Relaxed crystal structures

Tm2MoO6 (C2/c), relaxed in r2SCAN:
{"group": "C2/c", "cell": {"a": 16.176, "b": 10.855, "c": 5.262, "beta": 108.46}, "sites": [["Tm", "4e", 0, 0.1061, 0.25], ["Tm", "4e", 0, 0.6371, 0.25], ["Tm", "8f", 0.1666, 0.1163, 0.877], ["Mo", "8f", 0.1549, 0.3602, 0.4374], ["O", "8f", 0.0713, 0.2343, 0.5812], ["O", "8f", 0.0794, 0.4699, 0.4875], ["O", "8f", 0.0911, 0.0193, 0.0787], ["O", "8f", 0.1057, 0.2798, 0.1258], ["O", "8f", 0.2286, 0.2956, 0.7444], ["O", "8f", 0.2378, 0.4492, 0.362]]}
